Relaxed crystal structures

DyFeC (P42/mmc), relaxed in r2SCAN:
{"group": "P4_2/mmc", "cell": {"a": 3.708, "c": 6.908}, "sites": [["Dy", "2e", 0, 0, 0.25], ["Fe", "2b", 0.5, 0.5, 0], ["C", "2c", 0, 0.5, 0]]}
